Relaxed structures from a DFT study of an adlayer of Cp on Ir(211)

They can include metastable forms and reference structures, such as a clean host or a free molecule. Learned potentials proposed many of the starting structures, and made any amorphous part.

A slab (C30H30Ir120), relaxed in rev-vdW-DF2 with the first 60 atoms held:
180
Lattice="13.643 0 0 -2.7286 13.3674 0 0 0 27.5" pbc="T T F"
Ir 6.822 0 6
Ir -0.273 1.337 6
Ir 6.276 2.674 6
Ir -0.819 4.01 6
Ir 5.73 5.347 6
Ir -1.364 6.684 6
Ir 5.184 8.02 6
Ir -1.91 9.357 6
Ir 4.639 10.694 6
Ir -2.456 12.031 6
Ir 2.183 0.446 6.788
Ir 8.732 1.782 6.788
Ir 1.637 3.119 6.788
Ir 8.186 4.456 6.788
Ir 1.091 5.792 6.788
Ir 7.64 7.129 6.788
Ir 0.546 8.466 6.788
Ir 7.094 9.803 6.788
Ir 0 11.139 6.788
Ir 6.549 12.476 6.788
Ir 11.187 0.891 7.575
Ir 4.093 2.228 7.575
Ir 10.642 3.565 7.575
Ir 3.547 4.901 7.575
Ir 10.096 6.238 7.575
Ir 3.002 7.575 7.575
Ir 9.55 8.912 7.575
Ir 2.456 10.248 7.575
Ir 9.004 11.585 7.575
Ir 1.91 12.922 7.575
Ir 0 0 8.363
Ir 6.549 1.337 8.363
Ir -0.546 2.674 8.363
Ir 6.003 4.01 8.363
Ir -1.091 5.347 8.363
Ir 5.457 6.684 8.363
Ir -1.637 8.02 8.363
Ir 4.912 9.357 8.363
Ir -2.183 10.694 8.363
Ir 4.366 12.031 8.363
Ir 9.004 0.446 9.151
Ir 1.91 1.782 9.151
Ir 8.459 3.119 9.151
Ir 1.364 4.456 9.151
Ir 7.913 5.792 9.151
Ir 0.819 7.129 9.151
Ir 7.367 8.466 9.151
Ir 0.273 9.803 9.151
Ir 6.822 11.139 9.151
Ir -0.273 12.476 9.151
Ir 4.366 0.891 9.938
Ir 10.914 2.228 9.938
Ir 3.82 3.565 9.938
Ir 10.369 4.901 9.938
Ir 3.274 6.238 9.938
Ir 9.823 7.575 9.938
Ir 2.729 8.912 9.938
Ir 9.277 10.248 9.938
Ir 2.183 11.585 9.938
Ir 8.732 12.922 9.938
Ir 13.343 1.332 10.739
Ir 6.262 2.675 10.703
Ir 12.802 4.004 10.715
Ir 5.711 5.345 10.713
Ir 12.252 6.681 10.714
Ir 5.17 8.014 10.708
Ir 11.71 9.358 10.739
Ir 4.638 10.689 10.69
Ir 11.16 12.024 10.743
Ir 4.072 13.364 10.703
Ir 1.058 5.777 11.444
Ir 0.505 8.462 11.441
Ir 2.134 0.439 11.467
Ir 8.715 1.775 11.457
Ir 1.599 3.101 11.468
Ir 8.16 4.46 11.479
Ir 7.625 7.116 11.499
Ir 7.075 9.799 11.504
Ir -0.044 11.135 11.462
Ir 6.543 12.451 11.492
Ir 11.198 0.908 12.276
Ir 4.08 2.227 12.31
Ir 10.637 3.572 12.283
Ir 3.552 4.891 12.271
Ir 10.105 6.229 12.268
Ir 3.012 7.555 12.262
Ir 9.545 8.926 12.287
Ir 2.449 10.267 12.257
Ir 9.028 11.561 12.318
Ir 1.909 12.932 12.289
Ir 4.865 9.346 13.032
Ir 6.538 1.343 13.066
Ir 5.968 4.008 13.074
Ir -1.076 5.336 13.105
Ir 5.463 6.67 13.094
Ir 4.338 12.037 13.053
Ir 13.07 2.694 13.307
Ir -1.617 7.981 13.258
Ir 10.911 13.356 13.328
Ir -2.179 10.674 13.368
Ir -0.252 12.476 13.738
Ir 8.93 0.44 13.752
Ir 1.91 1.804 13.811
Ir 8.37 3.105 13.776
Ir 1.347 4.496 13.759
Ir 0.862 7.102 13.75
Ir 7.287 8.449 13.833
Ir 0.317 9.778 13.768
Ir 7.847 5.734 13.922
Ir 6.67 11.145 13.948
Ir 9.707 7.56 14.499
Ir 2.688 8.888 14.484
Ir 8.575 12.956 14.523
Ir 4.343 0.884 14.597
Ir 10.708 2.202 14.616
Ir 3.795 3.59 14.573
Ir 10.39 4.957 14.565
Ir 3.27 6.266 14.57
Ir 2.182 11.535 14.596
Ir 9.168 10.211 14.744
C -1.297 8.063 15.437
C 0.217 0.298 15.504
C -0.365 2.578 15.512
C -1.735 10.375 15.534
C 0.83 1.665 15.585
C -0.608 9.389 15.572
H 4.816 10.11 15.742
C 5.907 10.138 15.742
C 8.078 3.333 15.841
H -0.749 7.168 15.769
H -0.25 3.613 15.856
C 7.968 4.842 15.947
C 6.712 8.889 15.852
H -1.894 12.871 15.918
C 10.973 8.215 16.012
H -1.496 11.339 15.982
C 12.472 0.377 16.061
C 12.132 1.832 16.125
C 10.712 9.702 16.105
C 6.699 11.266 16.141
H 7.218 2.735 16.161
C 9.444 2.896 16.322
H 6.227 8.006 16.28
H 7.23 0.129 16.38
C 4.556 4.393 16.432
H 7.087 5.271 16.442
C 9.296 5.271 16.444
C 4.303 5.856 16.433
C 8.002 9.33 16.434
H 0.088 9.472 16.426
H 1.474 1.833 16.466
H 6.292 12.199 16.528
C 3.445 13.251 16.496
C 3.867 0.132 16.589
C 5.127 0.854 16.611
C 10.161 4.153 16.628
C 8.029 10.758 16.562
C 2.907 11.923 16.601
C 1.461 12.044 16.592
C 3.292 3.745 16.731
H 5.529 3.975 16.683
H 5.084 6.582 16.653
C 2.902 6.049 16.764
C 2.297 4.766 16.884
H 9.437 6.229 16.942
H 10.783 7.631 16.927
H 2.935 0.509 17.011
H 5.289 1.867 16.974
H 9.481 2.073 17.05
H 8.61 8.657 17.035
H 3.473 11.072 16.977
H 0.787 11.308 17.028
H 9.54 13.15 16.967
H 11.764 2.191 17.095
H 3.18 2.741 17.134
H 1.247 4.589 17.113
H 2.452 6.976 17.115
H 10.422 10.055 17.108
H 11.079 4.191 17.217
H 8.639 11.288 17.294

A slab (C30H30Ir120), relaxed in rev-vdW-DF2 with the first 60 atoms held:
180
Lattice="13.643 0 0 -2.7286 13.3674 0 0 0 27.5" pbc="T T F"
Ir 6.822 0 6
Ir -0.273 1.337 6
Ir 6.276 2.674 6
Ir -0.819 4.01 6
Ir 5.73 5.347 6
Ir -1.364 6.684 6
Ir 5.184 8.02 6
Ir -1.91 9.357 6
Ir 4.639 10.694 6
Ir -2.456 12.031 6
Ir 2.183 0.446 6.788
Ir 8.732 1.782 6.788
Ir 1.637 3.119 6.788
Ir 8.186 4.456 6.788
Ir 1.091 5.792 6.788
Ir 7.64 7.129 6.788
Ir 0.546 8.466 6.788
Ir 7.094 9.803 6.788
Ir 0 11.139 6.788
Ir 6.549 12.476 6.788
Ir 11.187 0.891 7.575
Ir 4.093 2.228 7.575
Ir 10.642 3.565 7.575
Ir 3.547 4.901 7.575
Ir 10.096 6.238 7.575
Ir 3.002 7.575 7.575
Ir 9.55 8.912 7.575
Ir 2.456 10.248 7.575
Ir 9.004 11.585 7.575
Ir 1.91 12.922 7.575
Ir 0 0 8.363
Ir 6.549 1.337 8.363
Ir -0.546 2.674 8.363
Ir 6.003 4.01 8.363
Ir -1.091 5.347 8.363
Ir 5.457 6.684 8.363
Ir -1.637 8.02 8.363
Ir 4.912 9.357 8.363
Ir -2.183 10.694 8.363
Ir 4.366 12.031 8.363
Ir 9.004 0.446 9.151
Ir 1.91 1.782 9.151
Ir 8.459 3.119 9.151
Ir 1.364 4.456 9.151
Ir 7.913 5.792 9.151
Ir 0.819 7.129 9.151
Ir 7.367 8.466 9.151
Ir 0.273 9.803 9.151
Ir 6.822 11.139 9.151
Ir -0.273 12.476 9.151
Ir 4.366 0.891 9.938
Ir 10.914 2.228 9.938
Ir 3.82 3.565 9.938
Ir 10.369 4.901 9.938
Ir 3.274 6.238 9.938
Ir 9.823 7.575 9.938
Ir 2.729 8.912 9.938
Ir 9.277 10.248 9.938
Ir 2.183 11.585 9.938
Ir 8.732 12.922 9.938
Ir 13.344 1.338 10.735
Ir 6.268 2.671 10.697
Ir 12.794 4.007 10.745
Ir 5.709 5.343 10.706
Ir 12.25 6.674 10.738
Ir 5.176 8.021 10.695
Ir 11.707 9.349 10.711
Ir 4.617 10.687 10.704
Ir 11.164 12.03 10.712
Ir 4.074 13.366 10.708
Ir 0.51 8.452 11.448
Ir -0.038 11.136 11.438
Ir 2.144 0.447 11.455
Ir 8.719 1.799 11.477
Ir 1.597 3.114 11.468
Ir 8.182 4.441 11.478
Ir 1.046 5.782 11.465
Ir 7.625 7.121 11.467
Ir 7.061 9.808 11.498
Ir 6.537 12.456 11.488
Ir 11.206 0.922 12.293
Ir 4.092 2.225 12.313
Ir 10.664 3.573 12.334
Ir 3.553 4.893 12.275
Ir 10.127 6.207 12.313
Ir 3.007 7.545 12.28
Ir 9.544 8.923 12.262
Ir 2.443 10.276 12.274
Ir 9.019 11.57 12.268
Ir 1.913 12.933 12.272
Ir 5.979 4.008 13.049
Ir 4.865 9.342 13.047
Ir 6.525 1.333 13.055
Ir 5.452 6.689 13.069
Ir 11.449 10.691 13.104
Ir 4.351 12.033 13.066
Ir -0.534 2.683 13.325
Ir 11.993 8.065 13.252
Ir -2.711 13.332 13.286
Ir -1.088 5.359 13.382
Ir 8.936 0.422 13.737
Ir 1.385 4.476 13.74
Ir 7.839 5.805 13.746
Ir 0.304 9.841 13.749
Ir -0.264 12.429 13.732
Ir 1.942 1.771 13.782
Ir 0.838 7.157 13.782
Ir 7.28 8.448 13.838
Ir 8.312 3.097 13.917
Ir 6.698 11.136 13.964
Ir 9.682 7.556 14.491
Ir 2.671 8.915 14.488
Ir 8.61 12.904 14.496
Ir 4.344 0.854 14.578
Ir 10.791 2.143 14.632
Ir 3.785 3.571 14.578
Ir 3.285 6.297 14.647
Ir 9.201 10.228 14.596
Ir 10.217 4.94 14.692
Ir 2.185 11.536 14.655
C -1.325 8.143 15.422
C 0.311 0.102 15.461
C -0.187 2.409 15.502
C -0.908 5.826 15.549
C 0.964 1.452 15.57
C -0.202 7.155 15.573
H -1.132 9.18 15.742
C 6.075 10.186 15.822
H -1.85 12.593 15.809
H 0.013 3.391 15.934
C 6.854 8.911 15.88
H 4.987 10.19 15.912
C 12.57 0.233 16.014
H 7.468 1.529 16.033
C 8.181 2.343 15.973
C 7.835 3.732 15.975
H 6.824 4.114 16.015
H -0.37 4.999 16.015
C 11.088 7.523 16.007
C 12.278 1.7 16.074
C 11.368 6.056 16.105
C 6.932 11.285 16.175
H 5.798 6.091 16.279
H 4.448 12.59 16.305
C 5.315 0.519 16.445
H 1.625 1.592 16.44
C 9.589 2.198 16.407
C 9.004 4.513 16.438
C 4.797 5.673 16.363
H 0.459 7.346 16.439
H 6.368 8.054 16.362
C 8.206 9.31 16.374
C 3.363 12.628 16.367
C 4.522 4.221 16.457
C 8.278 10.735 16.51
C 3.925 0.128 16.575
C 3.083 4.092 16.567
C 2.538 5.476 16.603
C 1.179 12.007 16.611
H 6.578 12.228 16.597
C 10.063 3.558 16.665
C 3.626 6.414 16.742
C 2.53 11.522 16.754
H 5.729 1.423 16.893
H 5.226 3.53 16.923
H 1.512 5.696 16.886
H 10.687 8.011 16.909
H 0.295 11.424 16.866
H 9.619 13.026 16.927
H 8.873 5.418 17.036
H 8.816 8.623 16.958
H 3.18 0.711 17.119
H 9.857 1.384 17.088
H 11.955 2.05 17.064
H 2.578 3.275 17.085
H 11.188 5.648 17.108
H 3.59 7.423 17.152
H 2.852 10.567 17.167
H 8.942 11.233 17.217
H 10.943 3.758 17.269

A slab (C30H30Ir120), relaxed in rev-vdW-DF2 with the first 60 atoms held:
180
Lattice="13.643 0 0 -2.7286 13.3674 0 0 0 27.5" pbc="T T F"
Ir 6.822 0 6
Ir -0.273 1.337 6
Ir 6.276 2.674 6
Ir -0.819 4.01 6
Ir 5.73 5.347 6
Ir -1.364 6.684 6
Ir 5.184 8.02 6
Ir -1.91 9.357 6
Ir 4.639 10.694 6
Ir -2.456 12.031 6
Ir 2.183 0.446 6.788
Ir 8.732 1.782 6.788
Ir 1.637 3.119 6.788
Ir 8.186 4.456 6.788
Ir 1.091 5.792 6.788
Ir 7.64 7.129 6.788
Ir 0.546 8.466 6.788
Ir 7.094 9.803 6.788
Ir 0 11.139 6.788
Ir 6.549 12.476 6.788
Ir 11.187 0.891 7.575
Ir 4.093 2.228 7.575
Ir 10.642 3.565 7.575
Ir 3.547 4.901 7.575
Ir 10.096 6.238 7.575
Ir 3.002 7.575 7.575
Ir 9.55 8.912 7.575
Ir 2.456 10.248 7.575
Ir 9.004 11.585 7.575
Ir 1.91 12.922 7.575
Ir 0 0 8.363
Ir 6.549 1.337 8.363
Ir -0.546 2.674 8.363
Ir 6.003 4.01 8.363
Ir -1.091 5.347 8.363
Ir 5.457 6.684 8.363
Ir -1.637 8.02 8.363
Ir 4.912 9.357 8.363
Ir -2.183 10.694 8.363
Ir 4.366 12.031 8.363
Ir 9.004 0.446 9.151
Ir 1.91 1.782 9.151
Ir 8.459 3.119 9.151
Ir 1.364 4.456 9.151
Ir 7.913 5.792 9.151
Ir 0.819 7.129 9.151
Ir 7.367 8.466 9.151
Ir 0.273 9.803 9.151
Ir 6.822 11.139 9.151
Ir -0.273 12.476 9.151
Ir 4.366 0.891 9.938
Ir 10.914 2.228 9.938
Ir 3.82 3.565 9.938
Ir 10.369 4.901 9.938
Ir 3.274 6.238 9.938
Ir 9.823 7.575 9.938
Ir 2.729 8.912 9.938
Ir 9.277 10.248 9.938
Ir 2.183 11.585 9.938
Ir 8.732 12.922 9.938
Ir 13.343 1.332 10.739
Ir 6.262 2.675 10.703
Ir 12.802 4.004 10.715
Ir 5.711 5.345 10.713
Ir 12.252 6.681 10.714
Ir 5.17 8.014 10.708
Ir 11.71 9.358 10.739
Ir 4.638 10.689 10.69
Ir 11.16 12.024 10.743
Ir 4.072 13.364 10.703
Ir 1.058 5.777 11.444
Ir 0.505 8.462 11.441
Ir 2.134 0.439 11.467
Ir 8.715 1.775 11.457
Ir 1.599 3.101 11.469
Ir 8.16 4.46 11.479
Ir 7.625 7.116 11.499
Ir 7.075 9.799 11.504
Ir -0.044 11.135 11.462
Ir 6.543 12.451 11.492
Ir 11.198 0.908 12.276
Ir 4.08 2.227 12.31
Ir 10.637 3.572 12.282
Ir 3.552 4.891 12.271
Ir 10.105 6.229 12.268
Ir 3.012 7.555 12.262
Ir 9.545 8.926 12.287
Ir 2.449 10.267 12.257
Ir 9.029 11.561 12.318
Ir 1.909 12.932 12.289
Ir 4.865 9.345 13.032
Ir 6.538 1.343 13.066
Ir 5.968 4.008 13.074
Ir -1.076 5.336 13.105
Ir 5.463 6.67 13.094
Ir 4.338 12.037 13.052
Ir 13.07 2.694 13.307
Ir -1.617 7.981 13.258
Ir 10.911 13.356 13.328
Ir -2.179 10.674 13.369
Ir -0.251 12.476 13.738
Ir 8.931 0.44 13.752
Ir 1.91 1.804 13.811
Ir 8.37 3.105 13.776
Ir 1.347 4.497 13.759
Ir 0.862 7.103 13.75
Ir 7.287 8.448 13.833
Ir 0.317 9.778 13.768
Ir 7.847 5.734 13.923
Ir 6.67 11.144 13.948
Ir 9.707 7.56 14.499
Ir 2.688 8.889 14.484
Ir 8.576 12.956 14.523
Ir 4.344 0.884 14.598
Ir 10.709 2.202 14.617
Ir 3.795 3.591 14.573
Ir 10.39 4.956 14.565
Ir 3.271 6.267 14.57
Ir 2.183 11.536 14.596
Ir 9.168 10.211 14.744
C -1.296 8.064 15.437
C 0.218 0.298 15.504
C -0.364 2.578 15.513
C -1.735 10.375 15.534
C 0.831 1.665 15.585
C -0.607 9.389 15.572
H 4.816 10.11 15.742
C 5.907 10.138 15.742
C 8.078 3.332 15.841
H -0.748 7.168 15.769
H -0.249 3.612 15.857
C 7.968 4.841 15.947
C 6.712 8.889 15.852
H -1.893 12.871 15.918
C 10.973 8.214 16.012
H -1.496 11.338 15.983
C 12.473 0.376 16.061
C 12.133 1.832 16.125
C 10.712 9.702 16.105
C 6.7 11.266 16.141
H 7.218 2.734 16.161
C 9.444 2.894 16.322
H 6.227 8.007 16.28
H 7.232 0.141 16.37
C 4.557 4.392 16.431
H 7.087 5.27 16.442
C 9.297 5.27 16.445
C 4.308 5.855 16.433
C 8.002 9.329 16.434
H 0.088 9.472 16.427
H 1.475 1.832 16.466
H 6.292 12.199 16.528
C 3.449 13.26 16.491
C 3.87 0.133 16.591
C 5.128 0.859 16.611
C 10.162 4.151 16.629
H 5.091 6.579 16.65
C 8.029 10.758 16.562
C 2.915 11.929 16.595
C 1.468 12.046 16.593
C 3.291 3.747 16.729
H 5.529 3.972 16.683
C 2.908 6.053 16.764
C 2.299 4.771 16.883
H 9.438 6.227 16.943
H 10.784 7.63 16.927
H 2.937 0.507 17.014
H 5.287 1.873 16.974
H 8.61 8.657 17.036
H 3.485 11.081 16.972
H 0.798 11.308 17.034
H 9.541 13.149 16.966
H 9.482 2.072 17.05
H 11.765 2.19 17.095
H 3.176 2.744 17.133
H 1.248 4.597 17.11
H 2.46 6.98 17.116
H 10.422 10.054 17.108
H 11.08 4.19 17.217
H 8.64 11.288 17.294

A slab (C30H30Ir120), relaxed in rev-vdW-DF2 with the first 60 atoms held:
180
Lattice="13.643 0 0 -2.7286 13.3674 0 0 0 27.5" pbc="T T F"
Ir 6.822 0 6
Ir -0.273 1.337 6
Ir 6.276 2.674 6
Ir -0.819 4.01 6
Ir 5.73 5.347 6
Ir -1.364 6.684 6
Ir 5.184 8.02 6
Ir -1.91 9.357 6
Ir 4.639 10.694 6
Ir -2.456 12.031 6
Ir 2.183 0.446 6.788
Ir 8.732 1.782 6.788
Ir 1.637 3.119 6.788
Ir 8.186 4.456 6.788
Ir 1.091 5.792 6.788
Ir 7.64 7.129 6.788
Ir 0.546 8.466 6.788
Ir 7.094 9.803 6.788
Ir 0 11.139 6.788
Ir 6.549 12.476 6.788
Ir 11.187 0.891 7.575
Ir 4.093 2.228 7.575
Ir 10.642 3.565 7.575
Ir 3.547 4.901 7.575
Ir 10.096 6.238 7.575
Ir 3.002 7.575 7.575
Ir 9.55 8.912 7.575
Ir 2.456 10.248 7.575
Ir 9.004 11.585 7.575
Ir 1.91 12.922 7.575
Ir 0 0 8.363
Ir 6.549 1.337 8.363
Ir -0.546 2.674 8.363
Ir 6.003 4.01 8.363
Ir -1.091 5.347 8.363
Ir 5.457 6.684 8.363
Ir -1.637 8.02 8.363
Ir 4.912 9.357 8.363
Ir -2.183 10.694 8.363
Ir 4.366 12.031 8.363
Ir 9.004 0.446 9.151
Ir 1.91 1.782 9.151
Ir 8.459 3.119 9.151
Ir 1.364 4.456 9.151
Ir 7.913 5.792 9.151
Ir 0.819 7.129 9.151
Ir 7.367 8.466 9.151
Ir 0.273 9.803 9.151
Ir 6.822 11.139 9.151
Ir -0.273 12.476 9.151
Ir 4.366 0.891 9.938
Ir 10.914 2.228 9.938
Ir 3.82 3.565 9.938
Ir 10.369 4.901 9.938
Ir 3.274 6.238 9.938
Ir 9.823 7.575 9.938
Ir 2.729 8.912 9.938
Ir 9.277 10.248 9.938
Ir 2.183 11.585 9.938
Ir 8.732 12.922 9.938
Ir 6.803 0.001 10.706
Ir 13.345 1.329 10.733
Ir 6.268 2.672 10.697
Ir 12.799 3.999 10.718
Ir 5.707 5.345 10.71
Ir 12.249 6.68 10.717
Ir 5.161 8.023 10.699
Ir 11.707 9.357 10.739
Ir 4.63 10.695 10.695
Ir 11.161 12.021 10.74
Ir 1.056 5.778 11.438
Ir 0.508 8.46 11.446
Ir 2.137 0.433 11.463
Ir 8.713 1.804 11.484
Ir 1.602 3.102 11.458
Ir 8.171 4.446 11.467
Ir 7.619 7.132 11.473
Ir 7.071 9.811 11.503
Ir -0.042 11.129 11.463
Ir 6.542 12.458 11.495
Ir 11.205 0.907 12.283
Ir 4.094 2.234 12.311
Ir 10.653 3.555 12.295
Ir 3.553 4.89 12.271
Ir 10.12 6.209 12.282
Ir 3.004 7.547 12.274
Ir 9.548 8.922 12.281
Ir 2.441 10.283 12.279
Ir 9.031 11.553 12.316
Ir 1.912 12.933 12.271
Ir 5.978 4.01 13.049
Ir 4.861 9.349 13.035
Ir 6.536 1.348 13.069
Ir 12.554 5.324 13.113
Ir 5.445 6.686 13.071
Ir 4.339 12.046 13.055
Ir -0.543 2.689 13.305
Ir 12.011 7.961 13.26
Ir -2.714 13.341 13.304
Ir 11.459 10.654 13.382
Ir 1.352 4.492 13.734
Ir 7.843 5.817 13.74
Ir 0.86 7.095 13.747
Ir -0.246 12.455 13.734
Ir 8.941 0.442 13.75
Ir 1.939 1.792 13.777
Ir 0.302 9.769 13.778
Ir 8.327 3.119 13.936
Ir 7.258 8.448 13.851
Ir 6.677 11.157 13.947
Ir 9.684 7.54 14.49
Ir 2.676 8.882 14.483
Ir 8.604 12.939 14.524
Ir 4.348 0.869 14.566
Ir 10.787 2.181 14.62
Ir 3.778 3.583 14.579
Ir 10.265 4.917 14.581
Ir 3.258 6.278 14.648
Ir 9.163 10.185 14.749
Ir 2.204 11.536 14.652
C -1.308 8.004 15.438
C 0.293 0.256 15.472
C -0.225 2.555 15.487
C -1.783 10.306 15.544
C 0.934 1.608 15.566
C -0.635 9.341 15.575
H -0.742 7.114 15.754
H 4.815 10.244 15.78
C 5.906 10.226 15.752
H -0.074 3.578 15.862
C 6.662 8.941 15.857
H -1.827 12.817 15.875
C 12.551 0.361 16.028
C 7.906 3.999 15.988
H 6.885 4.356 16.042
C 10.959 8.121 16.021
H -1.583 11.27 16.007
C 12.259 1.832 16.084
C 8.284 2.62 16.051
C 10.681 9.605 16.118
C 6.754 11.315 16.149
H 7.595 1.798 16.227
H 5.75 6.156 16.318
H 6.132 8.089 16.297
H 4.454 12.613 16.256
C 3.371 12.65 16.331
C 5.338 0.549 16.414
H 1.596 1.744 16.437
C 9.713 2.533 16.441
C 9.072 4.827 16.382
C 4.759 5.71 16.378
C 7.97 9.327 16.436
H 0.055 9.428 16.436
C 4.52 4.253 16.457
H 6.401 12.271 16.538
C 3.947 0.173 16.572
C 10.169 3.938 16.631
C 3.084 4.088 16.57
C 2.502 5.458 16.603
C 8.059 10.754 16.569
C 1.192 12.053 16.617
C 3.567 6.421 16.75
H 5.775 1.455 16.838
H 8.94 5.805 16.849
C 2.537 11.554 16.75
H 5.247 3.574 16.906
H 1.461 5.66 16.853
H 10.759 7.508 16.916
H 0.309 11.483 16.9
H 9.616 13.154 16.947
H 8.556 8.622 17.023
H 3.207 0.765 17.113
H 11.946 2.2 17.068
H 2.604 3.263 17.098
H 10.386 9.95 17.122
H 9.968 1.786 17.202
H 11.045 4.197 17.227
H 3.502 7.43 17.153
H 2.854 10.606 17.184
H 8.688 11.26 17.302

A slab (C35H35Ir120), relaxed in rev-vdW-DF2 with the first 60 atoms held:
190
Lattice="13.643 0 0 -2.7286 13.3674 0 0 0 27.5" pbc="T T F"
Ir 6.822 0 6
Ir -0.273 1.337 6
Ir 6.276 2.674 6
Ir -0.819 4.01 6
Ir 5.73 5.347 6
Ir -1.364 6.684 6
Ir 5.184 8.02 6
Ir -1.91 9.357 6
Ir 4.639 10.694 6
Ir -2.456 12.031 6
Ir 2.183 0.446 6.788
Ir 8.732 1.782 6.788
Ir 1.637 3.119 6.788
Ir 8.186 4.456 6.788
Ir 1.091 5.792 6.788
Ir 7.64 7.129 6.788
Ir 0.546 8.466 6.788
Ir 7.094 9.803 6.788
Ir 0 11.139 6.788
Ir 6.549 12.476 6.788
Ir 11.187 0.891 7.575
Ir 4.093 2.228 7.575
Ir 10.642 3.565 7.575
Ir 3.547 4.901 7.575
Ir 10.096 6.238 7.575
Ir 3.002 7.575 7.575
Ir 9.55 8.912 7.575
Ir 2.456 10.248 7.575
Ir 9.004 11.585 7.575
Ir 1.91 12.922 7.575
Ir 0 0 8.363
Ir 6.549 1.337 8.363
Ir -0.546 2.674 8.363
Ir 6.003 4.01 8.363
Ir -1.091 5.347 8.363
Ir 5.457 6.684 8.363
Ir -1.637 8.02 8.363
Ir 4.912 9.357 8.363
Ir -2.183 10.694 8.363
Ir 4.366 12.031 8.363
Ir 9.004 0.446 9.151
Ir 1.91 1.782 9.151
Ir 8.459 3.119 9.151
Ir 1.364 4.456 9.151
Ir 7.913 5.792 9.151
Ir 0.819 7.129 9.151
Ir 7.367 8.466 9.151
Ir 0.273 9.803 9.151
Ir 6.822 11.139 9.151
Ir -0.273 12.476 9.151
Ir 4.366 0.891 9.938
Ir 10.914 2.228 9.938
Ir 3.82 3.565 9.938
Ir 10.369 4.901 9.938
Ir 3.274 6.238 9.938
Ir 9.823 7.575 9.938
Ir 2.729 8.912 9.938
Ir 9.277 10.248 9.938
Ir 2.183 11.585 9.938
Ir 8.732 12.922 9.938
Ir 13.358 1.332 10.704
Ir 6.251 2.671 10.716
Ir 12.801 4.005 10.74
Ir 5.722 5.344 10.697
Ir 12.254 6.675 10.724
Ir 5.159 8.014 10.701
Ir 11.705 9.357 10.727
Ir 4.616 10.701 10.711
Ir 11.164 12.011 10.716
Ir 4.081 13.361 10.738
Ir 1.602 3.121 11.449
Ir 7.072 9.796 11.445
Ir 2.156 0.424 11.464
Ir 8.694 1.778 11.459
Ir 8.153 4.469 11.482
Ir 1.059 5.784 11.467
Ir 7.63 7.108 11.467
Ir 0.508 8.455 11.452
Ir -0.031 11.135 11.486
Ir 6.52 12.478 11.457
Ir 11.202 0.873 12.292
Ir 4.106 2.245 12.269
Ir 10.649 3.594 12.287
Ir 3.55 4.911 12.303
Ir 10.112 6.233 12.301
Ir 3.008 7.572 12.279
Ir 9.568 8.89 12.308
Ir 2.459 10.23 12.313
Ir 9.018 11.588 12.309
Ir 1.913 12.915 12.265
Ir 13.623 0.014 13.048
Ir 5.981 4.019 13.094
Ir 5.444 6.687 13.056
Ir 11.99 7.994 13.11
Ir 4.911 9.372 13.071
Ir 6.534 1.353 13.27
Ir -0.542 2.654 13.26
Ir -1.065 5.352 13.334
Ir 11.451 10.652 13.297
Ir 4.327 12.009 13.313
Ir 1.925 1.785 13.747
Ir 8.435 3.13 13.744
Ir 0.807 7.153 13.742
Ir 7.309 8.481 13.726
Ir 6.784 11.094 13.721
Ir 8.979 0.451 13.791
Ir 1.395 4.443 13.783
Ir 0.281 9.733 13.78
Ir 7.793 5.784 13.942
Ir -0.37 12.556 13.878
Ir 4.267 0.881 14.504
Ir 10.79 2.207 14.506
Ir 3.796 3.533 14.591
Ir 10.269 4.845 14.637
Ir 3.249 6.245 14.566
Ir 9.728 7.603 14.572
Ir 2.749 8.911 14.638
Ir 9.094 10.223 14.589
Ir 2.008 11.57 14.594
Ir 8.643 12.897 14.604
C -0.254 2.785 15.441
C -1.735 10.699 15.428
C 6.815 1.266 15.481
C -0.733 5.101 15.514
C 4.503 12.31 15.519
C 7.94 0.278 15.571
C 0.416 4.131 15.572
C -0.419 10.031 15.725
C -1.513 12.136 15.693
H 0.306 1.9 15.772
H 7.01 2.286 15.837
H -2.334 12.839 15.822
H -0.558 6.106 15.922
H 11.043 10.216 15.911
H 5.034 11.424 15.891
C 12.018 2.911 16.027
C 7.715 5.187 16.045
C 7.45 6.592 16.013
C 5.606 0.621 16.063
C 11.74 4.378 16.089
H 6.463 7.029 16.091
C 3.146 12.515 16.111
H 6.955 4.42 16.182
H 5.342 8.771 16.189
C 0.555 11.078 16.216
C -0.19 12.345 16.163
C 4.351 8.335 16.313
H -0.495 9.086 16.274
H 8.596 0.445 16.448
C 9.131 4.986 16.442
C 4.073 6.887 16.415
C 8.682 7.322 16.406
C 7.83 11.981 16.414
H 6.752 12.093 16.431
H 1.069 4.235 16.454
C 9.695 6.33 16.636
C 2.637 6.768 16.591
C 2.1 8.149 16.641
C 8.435 10.644 16.639
H 3.026 4.406 16.744
C 3.198 9.078 16.716
H 0.147 13.255 16.663
C 3.604 3.471 16.766
H 4.796 6.181 16.821
H 5.168 1.099 16.948
H 7.74 9.836 16.895
C 8.735 12.966 16.923
H 1.86 2.03 17.021
H 11.83 2.347 16.953
H 8.635 8.232 16.998
H 1.093 8.369 16.981
H 9.373 4.167 17.125
H 11.419 4.723 17.078
H 2.14 5.971 17.146
H 3.192 10.091 17.11
H 1.136 10.864 17.121
H 2.948 12.038 17.083
H 11.157 0.609 17.184
H 10.605 6.534 17.197
C 2.835 2.361 17.372
H 5.564 4.346 17.534
C 9.586 10.904 17.513
C 4.795 3.583 17.627
C 9.784 12.254 17.637
H 10.22 10.128 17.945
H 10.601 12.73 18.179
C 3.511 1.878 18.459
C 4.735 2.638 18.616
H 3.189 1.064 19.11
H 5.47 2.49 19.408
